Tetragonal KCaSb from first principles

KCaSb was modelled from KCaP (P4/nmm; itself a constructed crystal) by replacing P by Sb.

VASP relaxed the cell in r2SCAN, with PBE PAW potentials (K_sv, Ca_sv, Sb), a 450 eV cutoff, Gaussian smearing of 0.02 eV. That geometry also served for the hybrid HSE06 (VASP).

Computing times, on virtual CPUs of a shared Intel Xeon server
Method | k-points | One run
r2SCAN (VASP) | 5×5×4 | not given
r2SCAN+D3(BJ) (VASP) | 5×5×4 | not given
TASK (GPAW) | 5×5×4 | 6.8 min on 2 CPUs
DD-RSH-CAM (VASP) | 3×3×2 | not given
HSE06 (VASP) | 3×3×2 | not given
One run is the wall time to compute the 6-atom cell from scratch, at fixed geometry with those k-points, plus any analysis of its bands, orbitals and charges, which differs between methods. One run of DD-RSH-CAM (VASP) leaves out the run for its permittivity.

Spin-orbit coupling is left out of the gap, though the crystal holds Sb. A mobility here is the drift mobility that phonons alone allow, with no impurities, defects or alloy disorder; a Hall mobility can be 0.6 to 2 times that. It is from the Boltzmann equation at the r2SCAN geometry, with bands fitted to a separate HSE06 run and spin–orbit coupling added. The phonons and couplings are PBEsol's, as the program for them takes no meta-GGA. The phonons are adjusted to match the speeds of sound and zone-centre vibrations of r2SCAN (VASP), and PBEsol's permittivity is lowered by a rule tuned to measured ones. In tests with r2SCAN the mobility was 0.7 to 1.2 times the highest measured one for the purest crystals (Si, Ge, GaAs and InP). Across 33 crystals this ratio was typically 1.3, as it was with PBEsol, and between 0.8 and 5 in four cases out of five. A change of under about 10% can be numerical. For electrons, two kinds of valley lie so close in energy that HSE06's usual error could change the mobility greatly.

The crystal is tetragonal (P4/nmm). Its primitive cell in fractional coordinates:
a, b, c = 5.334, 5.334, 8.275 Å; α, β, γ = 90°, 90°, 90°
Sb 0.5 0 0.7957
Sb 0 0.5 0.2043
K 0.5 0 0.3671
K 0 0.5 0.6329
Ca 0 0 0
Ca 0.5 0.5 0

At 0 K, r2SCAN finds no imaginary vibration at the zone centre.

Band gap (eV): r2SCAN gives 1.93, HSE06 gives 2.15
Formation energy (eV/atom): r2SCAN gives −0.981
Volume per atom (Å³): r2SCAN gives 39.25
Electron mobility at 300 K (mean over directions), in cm²/(V s): r2SCAN gives 58.9

In r2SCAN the gap is indirect; the valence edge is mainly Sb p; the conduction edge is mainly Ca d. TASK in the program GPAW disagrees on the band gap, giving 2.90 eV. PBEsol+D3(BJ) in the program VASP disagrees on the volume per atom, giving 35.62 Å³.